Relaxed surfaces of Au4Ti6C6Ta3 (R3m)

Miller indices refer to the conventional cell with roughly a = 3.1 Å, c = 89.4 Å. A slab's termination, or an adsorbate's site, needn't be the most stable one. Unless it was free, the lattice is the bulk crystal's, which may come from another functional.

A (0001) slab (4 Au, 6 C, 3 Ta and 6 Ti atoms), relaxed in r2SCAN with the first 13 atoms held:
19
Lattice="3.117 0 0 -1.5585 2.6994 0 0 0 42.5321" pbc="T T F"
Ta 0 0 11.984
C 0 1.8 13.295
Ta 1.558 0.9 14.609
C 0 0 15.925
Ti 0 1.8 17.039
Au 1.558 0.9 19.229
Ti 0 0 21.443
C 0 1.8 22.589
Ti 1.558 0.9 23.738
Au 0 0 25.949
Ti 0 1.8 28.15
C 1.558 0.9 29.221
Ta 0 0 30.562
Au 0 0 7.484
Ti 0 1.8 9.565
C 1.558 0.9 10.669
C 0 1.8 31.898
Ti 1.558 0.9 32.953
Au 0 0 35.041

A (0001) slab (4 Au, 6 C, 3 Ta and 6 Ti atoms), relaxed in RPBE with the first 9 atoms held:
19
Lattice="3.1445 0 0 -1.5722 2.7232 0 0 0 42.92" pbc="T T F"
Au 0 0 6.232
Ti 0 1.815 8.367
C 1.572 0.908 9.477
Ta 0 0 10.799
C 0 1.815 12.12
Ta 1.572 0.908 13.443
C 0 0 14.767
Ti 0 1.815 15.885
Au 1.572 0.908 18.128
Ti 0 0 20.401
C 0 1.815 21.55
Ti 1.572 0.908 22.701
Au 0 0 24.965
Ti 0 1.815 27.221
C 1.572 0.908 28.287
Ta 0 0 29.639
C 0 1.815 30.979
Ti 1.572 0.908 32.039
Au 0 0 34.183

A (0001) slab with H added as an adsorbate (16 Au, 24 C, 1 H, 12 Ta and 24 Ti atoms), relaxed in RPBE with the first 40 atoms held:
77
Lattice="6.289 0 0 -3.1445 5.4464 0 0 0 42.92" pbc="T T F"
Au 0 0 6.236
Au 3.144 0 6.236
Au -1.572 2.723 6.236
Au 1.572 2.723 6.236
Ti 1.572 0.908 8.38
Ti 4.717 0.908 8.38
Ti 0 3.631 8.38
Ti 3.144 3.631 8.38
C 0 1.815 9.44
C 3.144 1.815 9.44
C -1.572 4.539 9.44
C 1.572 4.539 9.44
Ta 0 0 10.782
Ta 3.144 0 10.782
Ta -1.572 2.723 10.782
Ta 1.572 2.723 10.782
C 1.572 0.908 12.131
C 4.717 0.908 12.131
C 0 3.631 12.131
C 3.144 3.631 12.131
Ti 0 1.815 13.202
Ti 3.144 1.815 13.202
Ti -1.572 4.539 13.202
Ti 1.572 4.539 13.202
Au 0 0 15.455
Au 3.144 0 15.455
Au -1.572 2.723 15.455
Au 1.572 2.723 15.455
Ti 1.572 0.908 17.719
Ti 4.717 0.908 17.719
Ti 0 3.631 17.719
Ti 3.144 3.631 17.719
C 0 1.815 18.871
C 3.144 1.815 18.871
C -1.572 4.539 18.871
C 1.572 4.539 18.871
Ti 0 0 20.02
Ti 3.144 0 20.02
Ti -1.572 2.723 20.02
Ti 1.572 2.723 20.02
Au 1.573 0.908 22.294
Au 4.716 0.908 22.294
Au 0 3.631 22.291
Au 3.144 3.63 22.294
Ti 0 1.815 24.539
Ti 3.144 1.815 24.537
Ti -1.573 4.539 24.539
Ti 1.573 4.539 24.539
C 0 0 25.661
C 3.144 0 25.662
C -1.572 2.723 25.662
C 1.572 2.723 25.662
Ta 1.572 0.907 26.979
Ta 4.717 0.907 26.979
Ta 0 3.631 26.982
Ta 3.144 3.631 26.979
C 0 1.817 28.308
C 3.144 1.815 28.312
C -1.571 4.538 28.308
C 1.571 4.538 28.308
Ta 0 0 29.634
Ta 3.144 0.002 29.639
Ta 1.574 2.722 29.639
Ta 4.715 2.722 29.639
C 1.573 0.908 30.948
C 4.716 0.908 30.948
C 3.144 3.63 30.948
C 0 3.631 30.954
Ti 0 1.795 32.072
Ti 3.144 1.815 32.062
Ti -1.59 4.549 32.072
Ti 1.59 4.549 32.072
Au -1.564 2.728 34.175
Au 1.564 2.728 34.175
Au 0 5.437 34.175
Au 0 0 34.342
H 0 0 36.001

A (0001) slab with H added as an adsorbate (16 Au, 24 C, 1 H, 12 Ta and 24 Ti atoms), relaxed in RPBE with the first 36 atoms held:
77
Lattice="6.289 0 0 -3.1445 5.4464 0 0 0 42.92" pbc="T T F"
Au 0 0 6.232
Au 3.144 0 6.232
Au -1.572 2.723 6.232
Au 1.572 2.723 6.232
Ti 0 1.815 8.367
Ti 3.144 1.815 8.367
Ti -1.572 4.539 8.367
Ti 1.572 4.539 8.367
C 1.572 0.908 9.477
C 4.717 0.908 9.477
C 0 3.631 9.477
C 3.144 3.631 9.477
Ta 0 0 10.799
Ta 3.144 0 10.799
Ta -1.572 2.723 10.799
Ta 1.572 2.723 10.799
C 0 1.815 12.12
C 3.144 1.815 12.12
C -1.572 4.539 12.12
C 1.572 4.539 12.12
Ta 1.572 0.908 13.443
Ta 4.717 0.908 13.443
Ta 0 3.631 13.443
Ta 3.144 3.631 13.443
C 0 0 14.767
C 3.144 0 14.767
C -1.572 2.723 14.767
C 1.572 2.723 14.767
Ti 0 1.815 15.885
Ti 3.144 1.815 15.885
Ti -1.572 4.539 15.885
Ti 1.572 4.539 15.885
Au 1.572 0.908 18.128
Au 4.717 0.908 18.128
Au 0 3.631 18.128
Au 3.144 3.631 18.128
Ti 1.569 2.721 20.402
Ti 4.713 2.721 20.402
Ti -0.004 5.444 20.402
Ti 3.141 5.444 20.402
C -0.004 1.813 21.549
C 3.141 1.813 21.549
C -1.576 4.537 21.549
C 1.569 4.537 21.549
Ti 1.568 0.905 22.7
Ti 4.713 0.905 22.7
Ti -0.004 3.629 22.7
Ti 3.14 3.629 22.7
Au 1.565 2.718 24.962
Au 4.709 2.719 24.965
Au -0.008 5.442 24.962
Au 3.137 5.442 24.962
Ti -0.011 1.809 27.219
Ti 3.134 1.809 27.219
Ti -1.583 4.532 27.219
Ti 1.561 4.532 27.22
C 1.561 0.901 28.284
C 4.706 0.902 28.286
C -0.012 3.624 28.286
C 3.134 3.624 28.286
Ta 1.561 2.715 29.634
Ta 4.706 2.717 29.635
Ta -0.013 5.441 29.634
Ta 3.134 5.441 29.634
C -0.006 1.805 30.983
C 3.127 1.805 30.982
C -1.584 4.538 30.983
C 1.561 4.532 30.962
Ti 4.705 0.898 32.023
Ti -0.009 3.626 32.023
Ti 3.13 3.625 32.023
Ti 1.56 0.901 32.057
Au 4.704 2.716 34.136
Au 1.562 2.835 34.228
Au 0.091 5.382 34.228
Au 3.031 5.381 34.229
H 1.568 0.905 34.326

A (0001) slab with H added as an adsorbate (16 Au, 24 C, 1 H, 12 Ta and 24 Ti atoms), relaxed in RPBE with the first 40 atoms held:
77
Lattice="6.289 0 0 -3.1445 5.4464 0 0 0 42.92" pbc="T T F"
Au 0 0 6.236
Au 3.144 0 6.236
Au -1.572 2.723 6.236
Au 1.572 2.723 6.236
Ti 1.572 0.908 8.38
Ti 4.717 0.908 8.38
Ti 0 3.631 8.38
Ti 3.144 3.631 8.38
C 0 1.815 9.44
C 3.144 1.815 9.44
C -1.572 4.539 9.44
C 1.572 4.539 9.44
Ta 0 0 10.782
Ta 3.144 0 10.782
Ta -1.572 2.723 10.782
Ta 1.572 2.723 10.782
C 1.572 0.908 12.131
C 4.717 0.908 12.131
C 0 3.631 12.131
C 3.144 3.631 12.131
Ti 0 1.815 13.202
Ti 3.144 1.815 13.202
Ti -1.572 4.539 13.202
Ti 1.572 4.539 13.202
Au 0 0 15.455
Au 3.144 0 15.455
Au -1.572 2.723 15.455
Au 1.572 2.723 15.455
Ti 1.572 0.908 17.719
Ti 4.717 0.908 17.719
Ti 0 3.631 17.719
Ti 3.144 3.631 17.719
C 0 1.815 18.871
C 3.144 1.815 18.871
C -1.572 4.539 18.871
C 1.572 4.539 18.871
Ti 0 0 20.02
Ti 3.144 0 20.02
Ti -1.572 2.723 20.02
Ti 1.572 2.723 20.02
Au 1.572 0.906 22.29
Au 4.717 0.908 22.291
Au -0.002 3.632 22.29
Au 3.146 3.632 22.29
Ti -0.001 1.815 24.537
Ti 3.145 1.815 24.537
Ti -1.572 4.539 24.536
Ti 1.572 4.539 24.537
C -0.001 0 25.656
C 3.145 0 25.656
C -1.572 2.723 25.656
C 1.572 2.723 25.655
Ta 1.572 0.908 26.978
Ta 4.717 0.908 26.98
Ta 0 3.631 26.978
Ta 3.144 3.631 26.978
C 0.001 1.816 28.303
C 3.143 1.816 28.303
C -1.572 4.539 28.304
C 1.572 4.538 28.303
Ta -1.572 2.725 29.629
Ta 1.572 2.723 29.627
Ta -3.143 5.445 29.629
Ta -0.002 5.445 29.629
C 4.717 0.908 30.94
C 1.572 0.902 30.954
C -0.005 3.634 30.954
C 3.149 3.634 30.954
Ti -0.001 1.815 32.046
Ti 3.145 1.815 32.046
Ti 1.572 4.54 32.046
Ti -1.572 4.539 32.082
Au 1.572 2.723 34.158
Au 3.239 0.054 34.251
Au 6.195 0.054 34.251
Au 4.717 2.615 34.251
H -1.572 4.539 34.397
